Relaxed point defects in LaZr3N5 (C2/m)

Each is one defect in a periodic cell, named by the atoms that it adds and removes. Nearby atoms may have rearranged, and its site needn't be the most stable one. Unless it was free, the lattice is the bulk crystal's, which may come from another functional.

One interstitial Zr atom (La10N50Zr31, charge +4), loosely relaxed in r2SCAN:
91
Lattice="5.4045 8.1799 -0.0009 5.4045 -8.1799 -0.0009 -5.1221 0 -13.8469" pbc="T T T"
Zr 1.775 -3.113 -13.441
Zr -3.638 1.497 -13.44
Zr -3.593 -1.647 -13.175
Zr 1.812 0.032 -13.17
Zr 1.726 3.28 -13.221
N -2.235 -3.254 -12.663
N 3.162 -1.623 -12.708
N -2.241 0.022 -12.706
N 3.17 1.653 -12.667
N -2.203 3.292 -12.749
La -0.746 1.579 -11.255
La -0.743 4.996 -11.259
Zr 1.973 -4.891 -11.175
La -0.883 -1.63 -11.179
La 4.518 0.021 -11.185
La 4.199 3.284 -11.176
N 0.929 -0.007 -11.064
N 0.97 3.287 -11.066
N 0.935 6.583 -11.063
N 0.887 -6.522 -10.92
N 0.882 -3.267 -10.914
N 3.072 -4.893 -9.462
N 3.138 -1.582 -9.415
N -2.262 -0.025 -9.416
N 3.133 1.671 -9.437
N 3.133 4.901 -9.437
Zr 1.743 0.073 -9.229
Zr 1.675 3.286 -9.18
Zr 1.745 6.502 -9.226
Zr 1.729 -6.731 -8.944
Zr 1.726 -3.056 -8.944
N 0.282 1.659 -8.253
N 0.283 4.917 -8.255
N 0.305 -1.603 -8.211
N 5.709 -0.002 -8.216
N 0.267 -4.895 -8.109
Zr 4.26 -4.892 -7.67
Zr 4.279 -1.599 -7.674
Zr -1.124 -0.006 -7.672
Zr 4.238 1.681 -7.664
Zr 4.241 4.891 -7.665
N 2.828 -6.536 -6.961
N 2.827 -3.25 -6.96
N 2.838 0.035 -6.888
N 2.836 3.286 -6.901
N 2.842 6.538 -6.888
Zr 1.354 -4.894 -6.078
Zr 1.402 -1.582 -6.059
Zr 6.81 -0.026 -6.063
Zr 1.414 1.655 -6.11
Zr 1.417 4.919 -6.111
N 5.362 -4.891 -5.615
N 5.39 -1.622 -5.577
N -0.015 0.016 -5.574
N 5.385 1.638 -5.549
N 5.384 4.932 -5.546
Zr 3.957 -6.525 -4.593
Zr 3.954 -3.261 -4.593
Zr 3.95 0.03 -4.597
Zr 3.94 3.284 -4.576
Zr 3.952 6.541 -4.595
N 2.559 -4.893 -4.38
N 2.556 -1.624 -4.371
N 7.963 0.021 -4.375
N 2.539 1.658 -4.376
N 2.541 4.916 -4.376
N 4.811 -6.53 -2.799
N 4.811 -3.252 -2.799
N 4.816 0.022 -2.793
N 4.835 3.29 -2.787
N 4.819 6.556 -2.792
La 6.559 -4.894 -2.707
La 1.201 -3.255 -2.682
La 6.58 -1.602 -2.718
La 1.176 -0.001 -2.714
La 6.601 1.646 -2.689
N 7.984 -3.242 -1.278
N 2.58 1.638 -1.274
N 2.586 -1.643 -1.208
N 7.99 0.038 -1.208
N 7.976 3.282 -1.207
Zr 9.393 -1.57 -0.77
Zr 3.986 -0.036 -0.769
Zr 4.008 3.285 -0.811
Zr 3.935 -3.28 -0.743
Zr 9.343 1.671 -0.744
N 5.454 -1.602 -0.073
N 0.047 -0.005 -0.069
N 5.466 -4.889 -0.035
N 5.427 1.668 -0.009
N 5.431 4.91 -0.009

N in place of one La atom (La9N51Zr30, charge +2), loosely relaxed in r2SCAN:
90
Lattice="5.4045 8.1799 -0.0009 5.4045 -8.1799 -0.0009 -5.1221 0 -13.8469" pbc="T T T"
Zr -3.603 -1.624 -13.391
Zr -3.602 1.621 -13.391
Zr 1.702 -3.298 -13.172
Zr 1.697 3.297 -13.172
Zr 1.882 0.001 -13.009
N -2.308 -3.242 -12.661
N 3.081 -1.721 -12.705
N -2.31 0.001 -12.696
N 3.082 1.726 -12.706
N -2.309 3.245 -12.658
La 4.387 -3.069 -11.263
La 4.386 3.07 -11.258
La -0.919 -1.682 -11.233
La -0.915 1.684 -11.239
N 0.803 -3.405 -11.069
N 0.829 -0.001 -11.075
N 0.806 3.403 -11.067
N 0.772 -7.007 -11.038
N 6.061 0.002 -11.031
N 0.769 7.011 -11.036
N 3.093 -4.952 -9.446
N 3.108 -1.724 -9.439
N -2.305 0.001 -9.421
Zr 1.864 0.001 -9.383
N 3.107 1.725 -9.438
N 3.093 4.954 -9.444
Zr 1.664 -3.301 -9.273
Zr 1.665 3.303 -9.27
Zr 1.863 -6.538 -8.874
Zr 1.863 6.541 -8.871
N 0.285 -1.666 -8.267
N 0.283 1.669 -8.266
N 0.292 -4.949 -8.24
N 0.292 4.952 -8.24
N 5.749 0.002 -8.124
Zr 4.278 -4.859 -7.701
Zr 4.243 -1.623 -7.73
Zr -0.992 -0.001 -7.738
Zr 4.242 1.624 -7.728
Zr 4.278 4.86 -7.7
N 2.807 -6.51 -6.97
N 2.839 0 -6.952
N 2.808 6.513 -6.97
N 2.844 -3.267 -6.895
N 2.845 3.271 -6.894
Zr 1.435 -1.637 -6.158
Zr 1.435 1.638 -6.158
Zr 1.4 -4.872 -6.072
Zr 1.402 4.877 -6.071
Zr 6.745 -0.001 -6.038
N -0.034 0.001 -5.654
N 5.379 -4.901 -5.613
N 5.378 4.905 -5.611
N 5.38 -1.635 -5.535
N 5.381 1.636 -5.535
Zr 3.952 -6.541 -4.61
Zr 3.939 -3.252 -4.592
Zr 3.93 -0.001 -4.561
Zr 3.941 3.253 -4.591
Zr 3.952 6.543 -4.608
N 2.539 -4.909 -4.378
N 2.523 -1.63 -4.392
N 7.968 0.003 -4.382
N 2.525 1.635 -4.393
N 2.539 4.914 -4.376
N 4.775 -6.526 -2.82
N 4.789 -3.271 -2.785
N 4.784 0.004 -2.756
N 4.789 3.277 -2.784
N 4.776 6.533 -2.819
La 6.562 -4.902 -2.687
La 1.152 0.004 -2.662
La 6.563 4.904 -2.687
La 6.578 -1.635 -2.625
La 6.579 1.639 -2.627
N 2.542 -1.659 -1.268
N 2.543 1.657 -1.268
N 7.912 -3.291 -1.222
N 7.949 0 -1.161
N 7.913 3.291 -1.22
Zr 3.933 -3.313 -0.734
Zr 9.322 -1.613 -0.719
Zr 4.065 0.003 -0.691
Zr 9.322 1.62 -0.72
Zr 3.93 3.319 -0.735
N 0.073 0.001 -0.219
N 5.364 -4.953 -0.005
N 5.365 -1.654 -0.006
N 5.364 1.657 -0.006
N 5.364 4.955 -0.008

N in place of one La atom (La9N51Zr30, charge +4, atomic moments summing to 1.3 μB), loosely relaxed in r2SCAN:
90
Lattice="5.4045 8.1799 -0.0009 5.4045 -8.1799 -0.0009 -5.1221 0 -13.8469" pbc="T T T"
N 0.27 -1.685 -13.839
N 0.205 1.655 -13.806
N 0.193 4.91 -13.813
Zr -3.741 1.384 -13.414
Zr 1.424 -3.369 -13.175
Zr -3.693 -1.688 -13.102
Zr 1.577 0.222 -13.15
Zr 1.7 3.342 -13.111
N -2.343 -0.024 -12.724
N 3.033 1.717 -12.738
N -2.289 -3.325 -12.648
N 3.391 -1.351 -12.415
N 2.541 -5.148 -12.05
N 3.507 -0.548 -11.604
N 1.838 -5.89 -11.302
La -0.954 -1.707 -11.184
La 4.467 2.974 -11.236
N 0.826 -3.286 -11.093
N 0.867 -0.013 -11.11
La -0.885 1.603 -11.104
N 0.847 3.279 -11.038
La -0.729 5.034 -10.979
N 1.015 6.509 -11.045
N 3.164 4.9 -9.465
N 3.199 -4.86 -9.377
N 3.129 -1.717 -9.415
N -2.232 0.043 -9.448
Zr 1.894 0.022 -9.359
N 3.16 1.721 -9.438
Zr 1.706 -3.27 -9.253
Zr 1.752 3.297 -9.224
Zr 1.75 6.587 -9.215
Zr 1.905 -6.511 -8.986
N 0.338 -4.948 -8.269
N 0.311 -1.652 -8.268
N 0.342 1.639 -8.257
N 0.311 4.948 -8.269
N 5.79 0.047 -8.178
Zr 4.323 -4.883 -7.672
Zr 4.287 -1.613 -7.704
Zr -1.017 -0.012 -7.735
Zr 4.319 1.627 -7.728
Zr 4.272 4.915 -7.733
N 2.839 -6.524 -6.992
N 2.868 -3.25 -6.883
N 2.875 0.001 -6.945
N 2.87 3.293 -6.879
N 2.889 6.529 -6.878
Zr 1.452 -1.643 -6.157
Zr 1.458 1.636 -6.168
Zr 1.412 -4.875 -6.114
Zr 6.823 -0.018 -6.119
Zr 1.445 4.912 -6.122
N 5.414 -4.902 -5.583
N 5.405 -1.628 -5.58
N -0.005 0.003 -5.611
N 5.41 4.901 -5.576
N 5.399 1.646 -5.543
Zr 3.929 3.262 -4.651
Zr 3.924 6.543 -4.67
Zr 3.98 -6.543 -4.639
Zr 3.967 -3.267 -4.643
Zr 3.96 -0.002 -4.611
N 2.553 -4.919 -4.395
N 2.546 -1.632 -4.388
N 7.976 0.012 -4.377
N 2.556 1.639 -4.386
N 2.55 4.908 -4.355
N 4.778 -6.54 -2.807
La 1.21 -3.283 -2.752
N 4.777 -3.283 -2.794
La 1.151 -0.017 -2.759
N 4.8 -0.009 -2.772
N 4.78 3.272 -2.758
N 4.774 6.506 -2.797
La 6.524 -4.911 -2.702
La 6.579 1.611 -2.749
La 6.535 -1.661 -2.615
N 2.543 -1.677 -1.222
N 2.537 1.646 -1.212
N 7.889 3.256 -1.247
N 7.927 -0.078 -1.1
N 7.945 -3.326 -0.948
Zr 4.015 3.268 -0.886
Zr 4.025 6.518 -0.907
Zr 3.804 -3.324 -0.787
Zr 3.887 -0.087 -0.759
Zr 9.246 1.602 -0.77
N 0.011 -0.062 -0.218
N 5.353 -4.948 0

N in place of one La atom (La9N51Zr30, charge +5, atomic moments summing to 0.7 μB), loosely relaxed in r2SCAN:
90
Lattice="5.4045 8.1799 -0.0009 5.4045 -8.1799 -0.0009 -5.1221 0 -13.8469" pbc="T T T"
N 0.229 1.68 -13.8
N 0.2 4.952 -13.809
Zr 1.512 -3.269 -13.405
Zr -3.765 1.428 -13.314
Zr -3.665 -1.657 -13.136
Zr 1.683 0.205 -13.09
Zr 1.679 3.351 -13.145
N -2.26 -3.303 -12.674
N -2.304 -0.003 -12.667
N 3.046 1.759 -12.75
N 3.008 -1.711 -12.518
N 3.44 -0.86 -11.804
N 1.672 -4.775 -11.677
N 1.519 -5.957 -11.166
La -0.966 -1.76 -11.229
La 4.329 2.866 -11.219
N 1.221 -3.661 -11.138
N 0.771 -0.053 -11.085
La -0.889 1.635 -11.144
La 4.728 -3.024 -11.011
N 0.874 3.284 -11.046
N 1.125 6.499 -11.039
N -2.213 0.039 -9.466
N 3.213 4.871 -9.479
N 3.204 -4.895 -9.393
N 3.136 -1.704 -9.392
Zr 1.863 0.004 -9.368
N 3.141 1.697 -9.43
Zr 1.739 3.3 -9.221
Zr 1.8 6.575 -9.192
Zr 1.872 -6.554 -8.979
Zr 1.878 -3.282 -8.978
N 0.345 -1.68 -8.28
N 0.341 1.64 -8.261
N 0.338 4.95 -8.269
N 0.352 -4.946 -8.195
N 5.797 0.045 -8.177
Zr 4.343 -4.916 -7.67
Zr 4.327 -1.588 -7.686
Zr -1.019 -0.023 -7.741
Zr 4.304 1.629 -7.708
Zr 4.301 4.894 -7.732
N 2.862 -6.546 -6.978
N 2.85 -3.267 -6.955
N 2.887 0.014 -6.928
N 2.878 3.281 -6.872
N 2.905 6.527 -6.891
Zr 1.466 1.635 -6.16
Zr 1.393 -4.907 -6.082
Zr 1.442 -1.611 -6.124
Zr 6.844 -0.02 -6.116
Zr 1.46 4.909 -6.137
N 5.415 -4.903 -5.6
N 5.41 -1.629 -5.592
N 0.008 -0.006 -5.624
N 5.418 4.906 -5.555
N 5.407 1.639 -5.539
Zr 3.943 6.539 -4.66
Zr 3.983 -6.547 -4.645
Zr 3.99 -3.27 -4.648
Zr 3.97 0.012 -4.606
Zr 3.923 3.271 -4.648
N 2.579 -4.913 -4.397
N 2.565 -1.636 -4.4
N 7.985 0.005 -4.38
N 2.557 1.644 -4.374
N 2.562 4.916 -4.365
N 4.776 -6.549 -2.813
La 1.233 -3.257 -2.778
N 4.803 -3.256 -2.825
N 4.785 0.018 -2.758
N 4.826 3.281 -2.786
N 4.805 6.542 -2.79
La 6.517 -4.915 -2.702
La 6.543 -1.62 -2.682
La 1.191 0.016 -2.712
La 6.605 1.615 -2.735
N 7.89 3.286 -1.262
N 2.543 -1.63 -1.224
N 7.968 -3.298 -1.103
N 7.946 -0.049 -1.095
N 2.567 1.718 -1.103
Zr 4.064 3.288 -0.939
Zr 4.039 6.578 -0.915
Zr 3.82 -3.28 -0.801
Zr 9.265 1.667 -0.796
Zr 3.928 -0.026 -0.713
N 0.064 -0.008 -0.186
N 5.379 -4.921 -0.143
N 5.369 -1.681 -0.035

N in place of one Zr atom (La10N51Zr29, charge +1), loosely relaxed in r2SCAN:
90
Lattice="5.4045 8.1799 -0.0009 5.4045 -8.1799 -0.0009 -5.1221 0 -13.8469" pbc="T T T"
N 0.243 -4.925 -13.805
N 0.241 4.926 -13.802
N 2.847 -0.002 -13.403
Zr 1.632 -3.214 -13.217
Zr 1.634 3.208 -13.216
Zr -3.623 -1.645 -13.12
Zr -3.62 1.639 -13.12
N 3.038 -1.183 -12.788
N 3.03 1.18 -12.788
N -2.315 -3.323 -12.672
N -2.317 3.323 -12.674
N -2.222 -0.001 -12.645
La -0.866 -4.871 -11.221
La -0.855 -1.626 -11.165
La -0.857 1.627 -11.165
La -0.867 4.871 -11.224
N 0.912 -3.283 -11.093
La 4.535 0 -11.085
N 0.911 3.278 -11.094
N 0.863 -6.53 -11.04
N 0.864 6.526 -11.04
N 0.729 0 -10.862
N 3.152 -4.9 -9.463
N 3.163 -1.659 -9.481
N 3.163 1.656 -9.481
N 3.152 4.897 -9.463
N -2.29 -0.001 -9.439
Zr 1.75 -3.269 -9.252
Zr 1.751 3.27 -9.253
Zr 1.735 -6.537 -9.236
Zr 1.711 0.001 -9.21
Zr 1.735 6.539 -9.236
N 0.307 -4.904 -8.251
N 5.697 0 -8.26
N 0.307 4.904 -8.251
N 0.305 -1.656 -8.214
N 0.305 1.656 -8.215
Zr 4.29 -4.909 -7.721
Zr 4.267 -1.639 -7.715
Zr -1.142 -0.001 -7.712
Zr 4.267 1.638 -7.715
Zr 4.291 4.907 -7.721
N 2.851 -6.547 -6.898
N 2.848 -3.272 -6.922
N 2.854 -0.001 -6.903
N 2.848 3.271 -6.921
N 2.851 6.546 -6.898
Zr 1.437 -4.909 -6.132
Zr 1.414 -1.63 -6.12
Zr 6.817 0 -6.109
Zr 1.414 1.631 -6.12
Zr 1.436 4.909 -6.133
N 5.4 -4.91 -5.567
N 5.397 -1.633 -5.586
N -0.027 0 -5.584
N 5.397 1.631 -5.586
N 5.4 4.908 -5.567
Zr 3.932 -6.55 -4.597
Zr 3.974 -3.276 -4.625
Zr 3.955 -0.002 -4.595
Zr 3.972 3.274 -4.625
Zr 3.932 6.548 -4.596
N 2.55 -4.911 -4.377
N 2.554 -1.64 -4.373
N 2.554 1.64 -4.374
N 2.551 4.913 -4.378
N 7.942 0.001 -4.333
N 4.809 -6.551 -2.765
N 4.793 -3.304 -2.806
N 4.791 3.306 -2.806
N 4.809 6.553 -2.765
La 1.199 -3.28 -2.712
N 4.756 0 -2.744
La 1.198 3.281 -2.714
La 6.506 -1.649 -2.587
La 1.299 0 -2.563
La 6.504 1.65 -2.585
N 7.915 -3.181 -1.181
N 2.507 -1.651 -1.178
N 2.507 1.649 -1.179
N 7.917 3.181 -1.178
N 7.917 0.001 -0.931
Zr 4.078 -6.462 -0.818
Zr 4.075 6.459 -0.816
Zr 3.854 -3.25 -0.72
Zr 3.855 3.248 -0.721
Zr 4.098 0.001 -0.585
N 5.296 -1.808 -0.113
N 5.301 1.809 -0.12
N 0.023 0.002 -0.038

N in place of one Zr atom (La10N51Zr29, charge -1), loosely relaxed in r2SCAN:
90
Lattice="5.4045 8.1799 -0.0009 5.4045 -8.1799 -0.0009 -5.1221 0 -13.8469" pbc="T T T"
N 0.266 -4.927 -13.842
N 0.272 -1.632 -13.833
N 0.272 1.625 -13.835
N 0.268 4.92 -13.84
Zr 1.824 -0.008 -13.364
Zr -3.702 1.619 -13.152
Zr 1.742 -3.248 -13.116
Zr -3.701 -1.637 -13.149
Zr 1.744 3.23 -13.114
N 3.108 -1.594 -12.676
N 3.109 1.586 -12.675
N -2.266 -3.262 -12.627
N -2.26 -0.002 -12.648
N -2.267 3.257 -12.629
La -0.847 -4.922 -11.17
La -1.04 -1.687 -11.222
La -1.045 1.678 -11.218
La -0.847 4.91 -11.168
N 0.91 -6.555 -11.059
N 0.863 -3.153 -11.067
La 4.4 -0.005 -11.072
N 0.861 3.143 -11.067
N 0.906 6.545 -11.061
N 1.186 0.004 -10.918
N 1.559 -0.013 -9.851
N 3.128 -4.923 -9.484
N 3.334 -1.839 -9.516
N -2.216 -0.006 -9.482
N 3.335 1.829 -9.518
N 3.128 4.912 -9.486
Zr 1.72 -6.521 -9.214
Zr 1.739 -3.159 -9.229
Zr 1.742 3.151 -9.23
Zr 1.723 6.512 -9.216
N 5.702 -0.004 -8.258
N 0.321 -4.922 -8.226
N 0.228 -1.761 -8.179
N 0.229 1.753 -8.176
N 0.322 4.915 -8.223
Zr -0.997 -0.005 -7.791
Zr 4.261 -4.89 -7.73
Zr 4.246 -1.623 -7.737
Zr 4.243 1.612 -7.738
Zr 4.261 4.878 -7.731
N 2.82 -6.535 -6.911
N 2.811 -3.227 -6.914
N 2.81 3.221 -6.918
N 2.822 6.53 -6.912
N 2.9 -0.003 -6.813
Zr 1.445 -1.623 -6.161
Zr 6.877 -0.004 -6.161
Zr 1.442 1.616 -6.16
Zr 1.388 -4.917 -6.141
Zr 1.389 4.908 -6.141
N 5.368 -4.893 -5.559
N -0.017 -0.004 -5.622
N 5.368 4.885 -5.56
N 5.405 -1.652 -5.533
N 5.405 1.643 -5.533
Zr 3.959 -6.535 -4.637
Zr 3.945 -3.271 -4.603
Zr 3.954 -0.004 -4.622
Zr 3.945 3.262 -4.604
Zr 3.961 6.527 -4.638
N 2.546 -4.911 -4.381
N 2.531 -1.641 -4.358
N 7.963 -0.003 -4.392
N 2.531 1.635 -4.358
N 2.548 4.905 -4.382
N 4.786 -6.543 -2.788
N 4.782 -3.272 -2.767
N 4.815 -0.003 -2.773
N 4.782 3.267 -2.768
N 4.786 6.538 -2.787
La 6.566 -4.91 -2.677
La 6.56 -1.658 -2.727
La 1.166 -0.005 -2.676
La 6.559 1.647 -2.722
La 6.568 4.899 -2.674
N 7.941 -0.007 -1.265
N 7.948 -3.285 -1.177
N 2.534 -1.642 -1.191
N 2.534 1.632 -1.192
N 7.948 3.273 -1.176
Zr 3.909 -3.26 -0.713
Zr 9.356 -1.682 -0.749
Zr 3.919 -0.001 -0.711
Zr 9.356 1.675 -0.749
Zr 3.911 3.255 -0.712
N 0.016 -0.004 -0.039

N in place of one Zr atom (La10N51Zr29, charge -3), loosely relaxed in r2SCAN:
90
Lattice="5.4045 8.1799 -0.0009 5.4045 -8.1799 -0.0009 -5.1221 0 -13.8469" pbc="T T T"
N 0.26 -1.627 -13.832
N 0.269 1.648 -13.843
Zr 1.754 -3.274 -13.141
Zr -3.681 -1.625 -13.134
Zr 1.742 0.001 -13.141
Zr -3.674 1.634 -13.119
Zr 1.748 3.27 -13.126
N -2.268 -3.256 -12.655
N 3.117 -1.628 -12.654
N -2.277 0.008 -12.675
N -2.28 3.28 -12.657
N 3.12 1.638 -12.647
La -0.921 -1.628 -11.228
La -0.89 1.645 -11.171
La 4.514 3.261 -11.159
La -0.856 4.91 -11.172
N 0.861 -6.545 -11.082
N 0.894 -3.291 -11.061
La 4.462 -0.008 -11.125
N 0.914 3.288 -11.072
N 0.868 6.548 -11.095
N 0.879 0.008 -11.013
N -2.365 -0.021 -9.642
N 3.208 -4.987 -9.491
N 3.213 -1.669 -9.492
N 3.16 1.628 -9.459
N 3.197 4.977 -9.475
Zr 1.797 -3.38 -9.27
Zr 1.777 -6.617 -9.244
Zr 1.62 0.056 -9.151
Zr 1.745 3.299 -9.219
Zr 1.764 6.595 -9.245
N 0.465 -1.866 -8.539
N 0.308 -4.941 -8.266
N 5.717 0.002 -8.264
N 0.486 1.847 -8.247
N 0.267 4.88 -8.247
N -0.335 -1.001 -8.084
Zr 4.314 -5.071 -7.707
Zr 4.249 -1.705 -7.739
Zr 4.304 1.712 -7.721
Zr 4.195 5.01 -7.677
N 2.708 -6.415 -6.874
N 2.784 -3.231 -6.914
N 2.753 -0.026 -6.912
N 2.877 3.315 -6.907
N 2.61 6.429 -6.872
Zr 6.957 -0.01 -6.262
Zr 1.42 -4.89 -6.148
Zr 1.375 1.581 -6.125
Zr 1.394 4.903 -6.118
Zr 1.462 -1.598 -5.977
N 5.308 -4.966 -5.569
N 5.327 1.663 -5.581
N 5.333 5.013 -5.612
N 5.331 -1.649 -5.545
N 0.086 0.016 -5.345
Zr 3.936 -6.549 -4.624
Zr 3.955 -3.28 -4.59
Zr 4.033 0.027 -4.638
Zr 3.916 3.272 -4.616
Zr 3.951 6.556 -4.611
N 7.944 0 -4.412
N 2.548 1.656 -4.369
N 2.502 -4.873 -4.348
N 2.542 -1.633 -4.303
N 2.505 4.894 -4.336
N 4.744 -6.528 -2.769
N 4.798 -3.269 -2.772
N 4.807 0.015 -2.794
N 4.789 3.284 -2.78
N 4.752 6.543 -2.767
La 6.574 -1.633 -2.682
La 1.139 0.017 -2.691
La 6.574 1.655 -2.672
La 6.556 -4.912 -2.646
La 6.55 4.918 -2.622
N 7.925 -3.271 -1.185
N 2.54 -1.632 -1.197
N 7.92 0.003 -1.187
N 2.536 1.641 -1.195
N 7.937 3.281 -1.185
Zr 3.92 -3.258 -0.695
Zr 9.319 -1.623 -0.698
Zr 3.91 0.01 -0.716
Zr 9.326 1.651 -0.699
Zr 3.925 3.271 -0.709
N 5.388 -4.911 0
N 10.79 0.002 -0.016
N 5.391 4.918 -0.003

La in place of one N atom (La11N49Zr30, charge +2), loosely relaxed in r2SCAN:
90
Lattice="5.4045 8.1799 -0.0009 5.4045 -8.1799 -0.0009 -5.1221 0 -13.8469" pbc="T T T"
N 5.679 -0.001 -13.832
Zr -3.676 -1.642 -13.187
Zr 1.763 -0.005 -13.189
Zr -3.676 1.633 -13.188
Zr 1.764 -3.267 -13.138
Zr 1.764 3.259 -13.136
N -2.268 -3.267 -12.678
N -2.276 0 -12.686
N -2.267 3.268 -12.678
N 3.148 -1.632 -12.641
N 3.149 1.634 -12.641
La -0.96 -1.665 -11.29
La -0.96 1.66 -11.292
La -0.869 -4.912 -11.211
N 0.799 -0.002 -11.197
La 4.548 -0.002 -11.196
La -0.87 4.908 -11.211
N 0.919 -6.546 -11.09
N 0.918 6.54 -11.089
N 0.886 -3.246 -11.047
N 0.887 3.241 -11.045
N 3.165 -4.911 -9.516
N -2.191 -0.001 -9.47
Zr 1.616 -0.004 -9.489
N 3.164 4.909 -9.515
N 3.14 -1.555 -9.385
N 3.138 1.548 -9.379
Zr 1.788 -6.576 -9.301
Zr 1.784 6.574 -9.299
Zr 1.71 -3.266 -9.241
Zr 1.71 3.263 -9.239
N 0.336 -4.883 -8.331
N 5.737 0.002 -8.294
N 0.335 4.884 -8.33
N 0.457 -1.607 -8.153
N 0.46 1.601 -8.149
Zr 4.439 -1.819 -7.796
Zr 4.445 1.821 -7.797
Zr 4.155 -4.925 -7.742
Zr 4.154 4.93 -7.742
Zr -1.102 0.003 -7.623
N 2.838 -3.427 -6.958
N 2.842 3.428 -6.953
N 2.865 -6.573 -6.931
N 2.863 6.574 -6.932
La 2.378 0.006 -6.66
Zr 6.844 0.001 -6.186
Zr 1.478 -5.049 -6.105
Zr 1.233 -2.17 -6.097
Zr 1.234 2.177 -6.096
Zr 1.478 5.051 -6.104
N 5.293 -1.562 -5.632
N -0.045 -0.004 -5.58
N 5.293 1.564 -5.638
N 5.222 -4.738 -5.497
N 5.226 4.742 -5.496
Zr 3.93 -6.56 -4.572
Zr 3.953 -3.245 -4.6
N 2.521 -1.511 -4.57
N 2.519 1.515 -4.569
Zr 3.953 3.248 -4.603
Zr 3.93 6.565 -4.573
Zr 4.179 0 -4.405
N 7.912 0.002 -4.375
N 2.485 -4.914 -4.343
N 2.486 4.916 -4.344
N 4.786 -6.54 -2.778
N 4.773 -3.228 -2.792
N 4.772 3.228 -2.794
N 4.786 6.542 -2.778
La 1.164 0 -2.748
N 4.913 0 -2.668
La 6.539 -4.893 -2.611
La 6.66 -1.67 -2.581
La 6.658 1.67 -2.578
La 6.537 4.893 -2.613
N 7.953 -3.271 -1.171
N 2.532 -1.632 -1.231
N 7.969 -0.002 -1.186
N 2.532 1.627 -1.231
N 7.952 3.265 -1.17
Zr 3.929 -3.261 -0.715
Zr 9.359 -1.636 -0.68
Zr 3.905 0.001 -0.685
Zr 9.359 1.639 -0.68
Zr 3.931 3.264 -0.713
N 5.409 -4.914 -0.02
N 5.4 -1.649 -0.001
N 5.401 1.648 -0.002
N 5.408 4.912 -0.022

La in place of one N atom (La11N49Zr30, charge +4), loosely relaxed in r2SCAN:
90
Lattice="5.4045 8.1799 -0.0009 5.4045 -8.1799 -0.0009 -5.1221 0 -13.8469" pbc="T T T"
N 0.291 -4.908 -13.842
N 0.292 -1.597 -13.81
N 0.283 8.167 -13.845
Zr 1.828 0.105 -13.667
Zr 1.758 -3.37 -13.285
Zr -3.762 -1.658 -13.266
Zr -3.667 1.596 -13.209
Zr 1.76 3.226 -13.125
N -2.31 -3.3 -12.662
N 3.067 -1.579 -12.662
N -2.272 0.006 -12.671
N 3.075 1.549 -12.706
N -2.258 3.258 -12.649
La -1.446 -1.738 -11.219
La 1.531 -1.018 -11.17
La 4.655 0.037 -11.211
La -1.091 1.677 -11.225
La -0.862 4.912 -11.178
N 0.941 -6.521 -11.058
La -0.819 -4.893 -11.146
N 0.827 3.157 -11.071
N 1.006 6.521 -11.066
N 0.914 -3.102 -10.988
N 3.174 -4.921 -9.467
N 3.117 -1.588 -9.463
N -2.219 -0.014 -9.476
N 3.143 4.864 -9.462
N 3.148 1.569 -9.429
Zr 1.695 3.228 -9.253
Zr 1.725 -6.585 -9.19
Zr 1.66 6.529 -9.143
Zr 1.743 -3.365 -9.049
Zr 1.889 0.076 -8.595
N 0.341 -4.915 -8.291
N 5.749 -0.015 -8.274
N 0.306 4.905 -8.295
N 0.387 -1.598 -8.204
N 0.38 1.612 -8.215
Zr 4.26 -4.946 -7.689
Zr -1.153 -0.019 -7.696
Zr 4.335 1.707 -7.654
Zr 4.223 4.923 -7.698
Zr 4.319 -1.708 -7.645
N 2.835 -3.295 -6.953
N 2.846 -6.554 -6.923
N 2.866 0.021 -6.858
N 2.861 3.287 -6.885
N 2.843 6.534 -6.928
Zr 6.851 -0.006 -6.154
Zr 1.459 -4.938 -6.111
Zr 1.464 4.905 -6.135
Zr 1.373 -1.694 -6.034
Zr 1.409 1.714 -6.018
N 5.362 -4.914 -5.562
N 5.335 -1.645 -5.592
N 5.353 1.643 -5.581
N 5.362 4.91 -5.553
N -0.049 -0.006 -5.512
Zr 3.967 -6.57 -4.614
Zr 3.982 -3.287 -4.614
Zr 3.98 -0.003 -4.616
Zr 3.975 3.294 -4.629
Zr 3.954 6.555 -4.613
N 2.531 -4.911 -4.378
N 2.542 -1.64 -4.361
N 7.926 -0.006 -4.394
N 2.518 4.917 -4.375
N 2.543 1.637 -4.341
N 4.822 -6.533 -2.786
N 4.784 -3.28 -2.78
La 6.55 -1.661 -2.783
N 4.817 -0.005 -2.796
La 6.555 1.671 -2.795
N 4.78 3.288 -2.783
N 4.808 6.532 -2.778
La 1.2 -3.286 -2.693
La 1.191 -0.001 -2.708
La 1.202 3.274 -2.701
N 8.017 0.028 -1.421
N 7.951 -3.278 -1.201
N 2.544 -1.648 -1.207
N 2.548 1.626 -1.204
N 7.982 3.281 -1.178
Zr 3.999 -6.464 -0.808
Zr 3.966 3.222 -0.764
Zr 3.986 6.478 -0.839
Zr 3.915 -3.259 -0.742
Zr 3.912 -0.024 -0.741
N 5.419 1.638 -0.086
N 5.372 4.935 -0.025
